Relaxed surfaces of Ta2O5 (I4/mmm)

Miller indices refer to the conventional cell with roughly a = 20.3 Å, c = 3.8 Å. A slab's termination, or an adsorbate's site, needn't be the most stable one. Unless it was free, the lattice is the bulk crystal's, which may come from another functional.

A (110) slab with H2O added as an adsorbate (2 H, 81 O and 32 Ta atoms), relaxed in r2SCAN with the first 30 atoms held:
115
Lattice="7.6154 0 0 1.9039 14.4313 0 0 0 27.5666" pbc="T T F"
O 3.804 2.063 6.236
O 7.612 2.063 6.238
O 1.901 12.366 6.237
O 5.708 12.366 6.236
O 1.9 4.062 6.315
O 5.707 4.062 6.315
O 3.804 6.372 6.331
O 7.612 6.372 6.331
O 1.901 8.057 6.331
O 5.708 8.057 6.331
O 3.805 10.367 6.315
O 7.612 10.367 6.316
O 1.901 -0.001 6.46
O 5.708 -0.001 6.458
Ta 1.901 1.909 6.736
Ta 5.708 1.909 6.736
Ta 3.805 12.521 6.736
Ta 7.612 12.522 6.736
Ta 1.9 5.814 6.752
Ta 5.708 5.815 6.752
Ta 3.805 8.615 6.752
Ta 7.612 8.615 6.752
O 1.903 2.039 8.497
O 5.706 2.038 8.497
O 1.9 5.883 8.521
O 5.709 5.883 8.521
O 3.805 8.547 8.521
O 7.613 8.545 8.521
O 3.806 12.39 8.497
O 7.611 12.393 8.497
O 3.805 2.081 10.45
O 1.901 12.331 10.45
O 5.708 12.353 10.446
O 1.889 0.002 10.484
O 5.721 0 10.478
O 7.615 2.102 10.458
O 3.804 6.338 10.482
O 7.613 6.331 10.484
O 1.9 8.103 10.484
O 5.709 8.094 10.482
Ta 5.712 1.895 10.63
O 1.909 4.014 10.566
O 5.699 4.016 10.557
Ta 1.902 5.791 10.645
Ta 5.708 5.794 10.643
Ta 3.806 8.641 10.645
Ta 7.611 8.641 10.644
O 3.816 10.418 10.564
O 7.605 10.418 10.557
Ta 3.803 12.544 10.634
Ta 7.612 12.54 10.633
Ta 1.904 1.896 10.663
O 5.703 1.956 12.528
O 1.901 5.982 12.535
O 5.708 5.984 12.533
O 3.806 8.448 12.535
O 7.611 8.451 12.535
O 3.808 12.486 12.536
O 7.609 12.472 12.532
O 1.913 1.948 12.556
Ta 5.712 1.89 14.423
Ta 1.901 5.795 14.424
Ta 5.71 5.791 14.421
Ta 3.804 8.641 14.423
Ta 7.613 8.638 14.423
Ta 3.805 12.541 14.431
Ta 7.611 12.535 14.428
Ta 1.906 1.895 14.474
O 1.892 4.018 14.525
O 5.717 4.014 14.508
O 3.797 10.419 14.508
O 7.624 10.416 14.512
O 1.909 0 14.607
O 3.811 2.1 14.639
O 7.614 2.085 14.613
O 3.806 6.332 14.587
O 7.611 6.341 14.585
O 1.902 8.094 14.586
O 5.708 8.104 14.589
O 1.901 12.349 14.621
O 5.709 12.333 14.626
O 7.607 14.428 14.575
O 1.899 5.908 16.546
O 5.712 5.892 16.547
O 1.897 2.025 16.611
O 5.733 2.016 16.553
O 7.614 8.548 16.553
O 3.803 8.551 16.552
O 3.805 12.383 16.574
O 7.615 12.394 16.576
Ta 5.716 1.895 18.314
Ta 1.899 5.82 18.313
Ta 5.709 5.813 18.314
Ta 3.804 8.612 18.32
Ta 7.611 8.613 18.32
Ta 3.804 12.509 18.334
Ta 7.612 12.511 18.337
Ta 1.921 1.91 18.394
O 3.805 14.413 18.637
O 7.617 14.419 18.632
O 1.894 4.066 18.73
O 5.709 4.057 18.74
O 3.805 6.372 18.738
O 7.611 6.373 18.743
O 1.9 8.061 18.746
O 5.708 8.058 18.742
O 3.83 2.054 18.815
O 3.806 10.364 18.769
O 7.612 10.366 18.765
O 1.9 12.361 18.846
O 5.708 12.361 18.842
O 7.585 2.053 18.859
H 0.808 1.7 20.745
O 1.759 1.886 20.791
H 2.188 1.072 21.078

A (110) slab with H2O added as an adsorbate (2 H, 81 O and 32 Ta atoms), relaxed in r2SCAN with the first 30 atoms held:
115
Lattice="7.6154 0 0 1.9039 14.4313 0 0 0 27.5666" pbc="T T F"
O 3.804 2.063 6.236
O 7.612 2.063 6.238
O 1.901 12.366 6.237
O 5.708 12.366 6.236
O 1.9 4.062 6.315
O 5.707 4.062 6.315
O 3.804 6.372 6.331
O 7.612 6.372 6.331
O 1.901 8.057 6.331
O 5.708 8.057 6.331
O 3.805 10.367 6.315
O 7.612 10.367 6.316
O 1.901 -0.001 6.46
O 5.708 -0.001 6.458
Ta 1.901 1.909 6.736
Ta 5.708 1.909 6.736
Ta 3.805 12.521 6.736
Ta 7.612 12.522 6.736
Ta 1.9 5.814 6.752
Ta 5.708 5.815 6.752
Ta 3.805 8.615 6.752
Ta 7.612 8.615 6.752
O 1.903 2.039 8.497
O 5.706 2.038 8.497
O 1.9 5.883 8.521
O 5.709 5.883 8.521
O 3.805 8.547 8.521
O 7.613 8.545 8.521
O 3.806 12.39 8.497
O 7.611 12.393 8.497
O 7.612 2.089 10.442
O 1.9 12.342 10.443
O 1.901 0.003 10.486
O 5.708 -0.001 10.474
O 3.806 2.09 10.453
O 3.804 6.331 10.487
O 7.612 6.335 10.49
O 1.901 8.093 10.487
O 5.708 8.099 10.48
O 5.708 12.341 10.451
Ta 1.902 1.899 10.634
Ta 5.712 1.89 10.635
O 1.897 4.016 10.56
O 5.708 4.012 10.564
Ta 5.708 5.79 10.643
Ta 3.804 8.64 10.643
Ta 7.612 8.637 10.643
O 3.804 10.418 10.559
O 7.615 10.417 10.562
Ta 3.803 12.541 10.635
Ta 7.611 12.537 10.635
Ta 1.901 5.793 10.669
O 5.718 1.942 12.536
O 1.894 1.969 12.534
O 5.705 5.987 12.532
O 3.803 8.448 12.533
O 7.612 8.446 12.531
O 3.799 12.472 12.533
O 7.618 12.488 12.535
O 1.903 5.962 12.559
Ta 1.902 1.891 14.429
Ta 5.713 1.895 14.432
Ta 5.708 5.793 14.418
Ta 3.805 8.639 14.421
Ta 7.611 8.642 14.419
Ta 3.803 12.536 14.43
Ta 7.613 12.541 14.433
O 5.702 4.013 14.498
Ta 1.901 5.792 14.466
O 3.811 10.418 14.506
O 7.61 10.42 14.499
O 5.717 0.002 14.601
O 3.806 2.084 14.616
O 7.614 2.097 14.632
O 1.904 4.014 14.561
O 3.805 6.338 14.601
O 7.611 6.334 14.588
O 1.9 8.104 14.59
O 5.708 8.094 14.578
O 1.901 12.337 14.63
O 5.709 12.35 14.619
O 3.798 14.43 14.569
O 5.722 5.868 16.539
O 3.819 8.556 16.544
O 7.596 8.553 16.54
O 1.91 1.977 16.57
O 5.705 2.048 16.583
O 1.885 5.926 16.588
O 3.81 12.397 16.577
O 7.608 12.387 16.574
Ta 1.906 1.88 18.331
Ta 5.712 1.907 18.342
Ta 5.71 5.817 18.306
Ta 3.803 8.613 18.31
Ta 7.613 8.617 18.307
Ta 3.807 12.504 18.339
Ta 7.613 12.516 18.334
Ta 1.905 5.803 18.372
O 3.807 14.411 18.647
O 7.619 14.43 18.612
O 1.915 4.018 18.702
O 3.818 6.373 18.716
O 1.899 8.078 18.711
O 5.709 8.054 18.739
O 7.621 2.055 18.846
O 5.714 4.068 18.785
O 7.597 6.377 18.757
O 3.812 10.366 18.76
O 7.608 10.368 18.756
O 1.901 12.358 18.835
O 5.714 12.365 18.841
O 3.81 2.05 18.855
O 1.872 5.849 20.787
H 2.247 4.981 20.985
H 0.938 5.771 21.015

A (110) slab with H2O added as an adsorbate (2 H, 81 O and 32 Ta atoms), relaxed in r2SCAN with the first 30 atoms held:
115
Lattice="7.6154 0 0 1.9039 14.4313 0 0 0 27.5666" pbc="T T F"
O 3.804 2.063 6.236
O 7.612 2.063 6.238
O 1.901 12.366 6.237
O 5.708 12.366 6.236
O 1.9 4.062 6.315
O 5.707 4.062 6.315
O 3.804 6.372 6.331
O 7.612 6.372 6.331
O 1.901 8.057 6.331
O 5.708 8.057 6.331
O 3.805 10.367 6.315
O 7.612 10.367 6.316
O 1.901 -0.001 6.46
O 5.708 -0.001 6.458
Ta 1.901 1.909 6.736
Ta 5.708 1.909 6.736
Ta 3.805 12.521 6.736
Ta 7.612 12.522 6.736
Ta 1.9 5.814 6.752
Ta 5.708 5.815 6.752
Ta 3.805 8.615 6.752
Ta 7.612 8.615 6.752
O 1.903 2.039 8.497
O 5.706 2.038 8.497
O 1.9 5.883 8.521
O 5.709 5.883 8.521
O 3.805 8.547 8.521
O 7.613 8.545 8.521
O 3.806 12.39 8.497
O 7.611 12.393 8.497
O 1.901 12.343 10.447
O 5.708 12.338 10.449
O 1.904 0.002 10.483
O 5.706 -0.001 10.475
O 3.804 2.094 10.45
O 7.614 2.088 10.459
O 3.804 6.333 10.483
O 7.612 6.335 10.483
O 1.901 8.096 10.484
O 5.708 8.098 10.482
Ta 5.71 1.892 10.629
O 1.897 4.013 10.567
O 5.709 4.014 10.56
Ta 1.901 5.792 10.645
Ta 5.709 5.792 10.643
Ta 3.804 8.64 10.644
Ta 7.612 8.638 10.644
O 3.805 10.418 10.565
O 7.616 10.416 10.56
Ta 3.803 12.544 10.634
Ta 7.61 12.538 10.632
Ta 1.905 1.896 10.663
O 5.699 1.949 12.529
O 1.901 5.981 12.536
O 5.708 5.987 12.533
O 3.805 8.445 12.535
O 7.611 8.446 12.534
O 3.803 12.487 12.536
O 7.612 12.477 12.532
O 1.914 1.945 12.557
Ta 5.711 1.891 14.424
Ta 1.901 5.792 14.425
Ta 5.708 5.792 14.42
Ta 3.804 8.638 14.421
Ta 7.611 8.637 14.421
Ta 3.803 12.537 14.431
Ta 7.611 12.536 14.428
Ta 1.904 1.891 14.473
O 1.902 4.015 14.524
O 5.705 4.014 14.502
O 3.807 10.416 14.507
O 7.613 10.415 14.506
O 3.808 2.089 14.644
O 7.613 2.093 14.612
O 3.804 6.336 14.586
O 7.611 6.334 14.585
O 1.9 8.098 14.587
O 5.708 8.097 14.588
O 1.9 12.339 14.624
O 5.708 12.341 14.623
O 3.804 14.429 14.612
O 7.615 14.428 14.584
O 1.899 5.902 16.547
O 5.707 5.888 16.546
O 1.885 2.025 16.614
O 5.735 2.031 16.55
O 3.803 8.55 16.552
O 7.611 8.548 16.551
O 3.804 12.378 16.575
O 7.61 12.38 16.573
Ta 5.713 1.897 18.309
Ta 1.898 5.818 18.315
Ta 5.706 5.811 18.313
Ta 3.803 8.61 18.32
Ta 7.61 8.611 18.319
Ta 3.803 12.505 18.334
Ta 7.61 12.508 18.333
Ta 1.917 1.907 18.395
O 3.809 14.41 18.634
O 7.61 14.417 18.609
O 1.894 4.064 18.735
O 5.706 4.056 18.738
O 3.803 6.372 18.739
O 7.609 6.372 18.74
O 1.899 8.057 18.744
O 5.706 8.056 18.741
O 3.828 2.053 18.809
O 3.803 10.362 18.768
O 7.612 10.363 18.765
O 1.9 12.36 18.843
O 5.708 12.356 18.843
O 7.581 2.051 18.863
H 0.796 1.745 20.753
O 1.756 1.873 20.801
H 2.128 1.021 21.054

A (110) slab with NH3 added as an adsorbate (3 H, 1 N, 80 O and 32 Ta atoms), relaxed in r2SCAN with the first 30 atoms held:
116
Lattice="7.6154 0 0 1.9039 14.4313 0 0 0 27.5666" pbc="T T F"
O 3.804 2.063 6.236
O 7.612 2.063 6.238
O 1.901 12.366 6.237
O 5.708 12.366 6.236
O 1.9 4.062 6.315
O 5.707 4.062 6.315
O 3.804 6.372 6.331
O 7.612 6.372 6.331
O 1.901 8.057 6.331
O 5.708 8.057 6.331
O 3.805 10.367 6.315
O 7.612 10.367 6.316
O 1.901 -0.001 6.46
O 5.708 -0.001 6.458
Ta 1.901 1.909 6.736
Ta 5.708 1.909 6.736
Ta 3.805 12.521 6.736
Ta 7.612 12.522 6.736
Ta 1.9 5.814 6.752
Ta 5.708 5.815 6.752
Ta 3.805 8.615 6.752
Ta 7.612 8.615 6.752
O 1.903 2.039 8.497
O 5.706 2.038 8.497
O 1.9 5.883 8.521
O 5.709 5.883 8.521
O 3.805 8.547 8.521
O 7.613 8.545 8.521
O 3.806 12.39 8.497
O 7.611 12.393 8.497
O 7.614 2.076 10.433
O 1.901 12.354 10.435
O 1.919 0.003 10.488
O 3.807 2.098 10.46
O 3.806 6.331 10.489
O 7.615 6.335 10.49
O 1.9 8.09 10.486
O 5.708 8.098 10.475
O 5.709 12.331 10.456
O 7.597 14.43 10.47
Ta 1.904 1.9 10.633
Ta 5.713 1.89 10.633
O 1.896 4.015 10.558
O 5.716 4.012 10.564
Ta 5.712 5.791 10.64
Ta 3.804 8.638 10.638
Ta 7.612 8.637 10.639
O 3.798 10.417 10.559
O 7.621 10.417 10.563
Ta 3.803 12.54 10.634
Ta 7.612 12.537 10.634
Ta 1.903 5.793 10.681
O 5.735 1.938 12.533
O 1.882 1.975 12.534
O 5.711 5.989 12.529
O 3.805 8.441 12.526
O 7.609 8.439 12.526
O 3.787 12.471 12.532
O 7.63 12.492 12.534
O 1.905 5.953 12.568
Ta 1.903 1.892 14.428
Ta 5.713 1.893 14.428
Ta 5.714 5.792 14.413
Ta 3.802 8.638 14.411
Ta 7.611 8.64 14.411
Ta 3.804 12.535 14.428
Ta 7.612 12.539 14.431
O 5.72 4.011 14.491
Ta 1.904 5.792 14.487
O 3.799 10.417 14.493
O 7.619 10.419 14.487
O 5.697 0 14.602
O 3.81 2.101 14.6
O 7.617 2.079 14.646
O 1.898 4.013 14.581
O 3.811 6.336 14.593
O 7.613 6.339 14.594
O 1.9 8.101 14.58
O 5.708 8.098 14.573
O 5.709 12.334 14.611
O 1.901 12.355 14.644
O 3.82 14.429 14.563
O 5.71 5.863 16.53
O 3.816 8.565 16.533
O 7.603 8.561 16.529
O 1.931 1.953 16.569
O 5.7 2.044 16.579
O 1.902 5.946 16.598
O 3.817 12.386 16.577
O 7.599 12.374 16.572
Ta 1.916 1.864 18.329
Ta 5.717 1.898 18.336
Ta 5.708 5.811 18.296
Ta 3.804 8.606 18.299
Ta 7.617 8.609 18.296
Ta 3.805 12.49 18.339
Ta 7.608 12.506 18.332
Ta 1.897 5.782 18.394
O 7.616 14.419 18.604
O 1.901 3.998 18.681
O 3.825 6.375 18.725
O 7.595 6.373 18.732
O 1.902 8.086 18.729
O 5.71 8.051 18.729
O 3.804 14.395 18.653
O 7.615 2.041 18.834
O 5.706 4.062 18.779
O 3.817 10.355 18.769
O 7.605 10.358 18.758
O 1.9 12.344 18.832
O 5.714 12.353 18.848
O 3.806 2.041 18.862
N 1.926 5.852 20.798
H 2.671 5.245 21.122
H 1.058 5.465 21.144
H 2.058 6.768 21.212

A (110) slab with NH3 added as an adsorbate (3 H, 1 N, 80 O and 32 Ta atoms), relaxed in r2SCAN with the first 30 atoms held:
116
Lattice="7.6154 0 0 1.9039 14.4313 0 0 0 27.5666" pbc="T T F"
O 3.804 2.063 6.236
O 7.612 2.063 6.238
O 1.901 12.366 6.237
O 5.708 12.366 6.236
O 1.9 4.062 6.315
O 5.707 4.062 6.315
O 3.804 6.372 6.331
O 7.612 6.372 6.331
O 1.901 8.057 6.331
O 5.708 8.057 6.331
O 3.805 10.367 6.315
O 7.612 10.367 6.316
O 1.901 -0.001 6.46
O 5.708 -0.001 6.458
Ta 1.901 1.909 6.736
Ta 5.708 1.909 6.736
Ta 3.805 12.521 6.736
Ta 7.612 12.522 6.736
Ta 1.9 5.814 6.752
Ta 5.708 5.815 6.752
Ta 3.805 8.615 6.752
Ta 7.612 8.615 6.752
O 1.903 2.039 8.497
O 5.706 2.038 8.497
O 1.9 5.883 8.521
O 5.709 5.883 8.521
O 3.805 8.547 8.521
O 7.613 8.545 8.521
O 3.806 12.39 8.497
O 7.611 12.393 8.497
O 7.612 2.08 10.435
O 1.901 12.353 10.436
O 1.915 0.003 10.487
O 5.694 0 10.468
O 3.806 2.099 10.46
O 3.804 6.331 10.491
O 7.614 6.335 10.49
O 1.902 8.091 10.486
O 5.709 8.099 10.478
O 5.708 12.332 10.458
Ta 1.903 1.9 10.634
Ta 5.711 1.89 10.633
O 1.896 4.015 10.561
O 5.711 4.012 10.566
Ta 5.71 5.791 10.641
Ta 3.805 8.639 10.639
Ta 7.613 8.638 10.64
O 3.802 10.417 10.558
O 7.619 10.418 10.563
Ta 3.803 12.54 10.634
Ta 7.611 12.539 10.634
Ta 1.901 5.793 10.681
O 5.725 1.934 12.535
O 1.886 1.973 12.535
O 5.71 5.992 12.53
O 3.805 8.443 12.528
O 7.613 8.441 12.528
O 3.79 12.471 12.532
O 7.626 12.495 12.534
O 1.901 5.954 12.569
Ta 1.902 1.892 14.429
Ta 5.711 1.893 14.43
Ta 5.71 5.792 14.414
Ta 3.805 8.639 14.413
Ta 7.614 8.641 14.414
Ta 3.803 12.536 14.428
Ta 7.611 12.54 14.432
O 5.711 4.012 14.49
Ta 1.902 5.793 14.488
O 3.806 10.418 14.499
O 7.616 10.421 14.489
O 5.701 0.001 14.608
O 3.806 2.097 14.611
O 7.613 2.084 14.639
O 1.898 4.014 14.582
O 3.809 6.337 14.594
O 7.611 6.338 14.597
O 1.902 8.102 14.583
O 5.71 8.098 14.576
O 5.708 12.339 14.615
O 1.901 12.35 14.64
O 3.813 14.429 14.565
O 5.708 5.859 16.535
O 3.814 8.559 16.535
O 7.605 8.564 16.534
O 1.912 1.954 16.572
O 5.701 2.049 16.582
O 1.904 5.946 16.599
O 3.813 12.393 16.578
O 7.605 12.373 16.574
Ta 1.905 1.865 18.332
Ta 5.709 1.9 18.34
Ta 5.709 5.812 18.302
Ta 3.801 8.606 18.302
Ta 7.614 8.611 18.301
Ta 3.807 12.493 18.341
Ta 7.611 12.506 18.334
Ta 1.901 5.784 18.395
O 7.614 14.421 18.606
O 1.902 3.999 18.682
O 3.824 6.376 18.733
O 7.594 6.375 18.732
O 1.9 8.087 18.735
O 5.709 8.053 18.733
O 3.803 14.397 18.659
O 7.614 2.042 18.845
O 5.708 4.063 18.789
O 3.814 10.357 18.767
O 7.604 10.359 18.765
O 1.898 12.347 18.834
O 5.712 12.354 18.847
O 3.805 2.042 18.858
N 1.903 5.826 20.801
H 1.08 5.328 21.122
H 2.711 5.3 21.116
H 1.921 6.734 21.25

A (110) slab (80 O and 32 Ta atoms), relaxed in r2SCAN with the first 30 atoms held:
112
Lattice="7.6154 0 0 1.9039 14.4313 0 0 0 27.5666" pbc="T T F"
O 3.804 2.063 6.236
O 7.612 2.063 6.238
O 1.901 12.366 6.237
O 5.708 12.366 6.236
O 1.9 4.062 6.315
O 5.707 4.062 6.315
O 3.804 6.372 6.331
O 7.612 6.372 6.331
O 1.901 8.057 6.331
O 5.708 8.057 6.331
O 3.805 10.367 6.315
O 7.612 10.367 6.316
O 1.901 -0.001 6.46
O 5.708 -0.001 6.458
Ta 1.901 1.909 6.736
Ta 5.708 1.909 6.736
Ta 3.805 12.521 6.736
Ta 7.612 12.522 6.736
Ta 1.9 5.814 6.752
Ta 5.708 5.815 6.752
Ta 3.805 8.615 6.752
Ta 7.612 8.615 6.752
O 1.903 2.039 8.497
O 5.706 2.038 8.497
O 1.9 5.883 8.521
O 5.709 5.883 8.521
O 3.805 8.547 8.521
O 7.613 8.545 8.521
O 3.806 12.39 8.497
O 7.611 12.393 8.497
O 7.613 2.091 10.445
O 1.901 12.339 10.446
O 1.9 -0.001 10.475
O 5.709 0 10.478
O 3.805 2.089 10.453
O 3.805 6.334 10.484
O 7.612 6.333 10.484
O 1.901 8.097 10.484
O 5.709 8.096 10.484
O 5.708 12.341 10.452
Ta 1.902 1.892 10.638
Ta 5.711 1.892 10.638
O 1.9 4.013 10.564
O 5.707 4.013 10.563
Ta 1.901 5.791 10.647
Ta 5.709 5.792 10.647
Ta 3.805 8.639 10.647
Ta 7.612 8.639 10.647
O 3.807 10.417 10.564
O 7.613 10.417 10.562
Ta 3.802 12.538 10.637
Ta 7.611 12.538 10.637
O 1.896 1.945 12.537
O 5.715 1.948 12.537
O 1.901 5.984 12.536
O 5.709 5.984 12.536
O 3.805 8.446 12.536
O 7.612 8.447 12.536
O 3.799 12.485 12.536
O 7.617 12.482 12.536
Ta 1.903 1.891 14.436
Ta 5.71 1.892 14.436
Ta 1.901 5.791 14.425
Ta 5.709 5.792 14.426
Ta 3.804 8.638 14.426
Ta 7.612 8.639 14.426
Ta 3.803 12.538 14.436
Ta 7.611 12.538 14.435
O 1.897 4.013 14.507
O 5.71 4.014 14.509
O 3.804 10.416 14.508
O 7.616 10.416 14.509
O 1.907 -0.001 14.598
O 5.702 -0.001 14.595
O 3.805 2.095 14.618
O 7.613 2.086 14.628
O 3.805 6.333 14.588
O 7.612 6.334 14.588
O 1.901 8.096 14.588
O 5.708 8.097 14.588
O 1.9 12.344 14.628
O 5.708 12.335 14.617
O 1.906 2.04 16.575
O 5.705 2.038 16.575
O 1.901 5.883 16.551
O 5.709 5.883 16.551
O 3.804 8.548 16.551
O 7.612 8.547 16.551
O 3.809 12.39 16.575
O 7.608 12.392 16.575
Ta 1.902 1.909 18.336
Ta 5.709 1.909 18.337
Ta 1.9 5.815 18.32
Ta 5.708 5.815 18.32
Ta 3.804 8.615 18.32
Ta 7.612 8.615 18.32
Ta 3.805 12.521 18.336
Ta 7.612 12.521 18.336
O 1.901 -0.001 18.612
O 5.708 -0.001 18.614
O 3.804 6.372 18.74
O 7.612 6.372 18.741
O 1.9 8.057 18.742
O 5.708 8.057 18.741
O 3.804 2.063 18.838
O 7.612 2.063 18.833
O 1.9 4.062 18.757
O 5.708 4.062 18.757
O 3.804 10.367 18.758
O 7.613 10.368 18.757
O 1.901 12.367 18.832
O 5.708 12.366 18.838
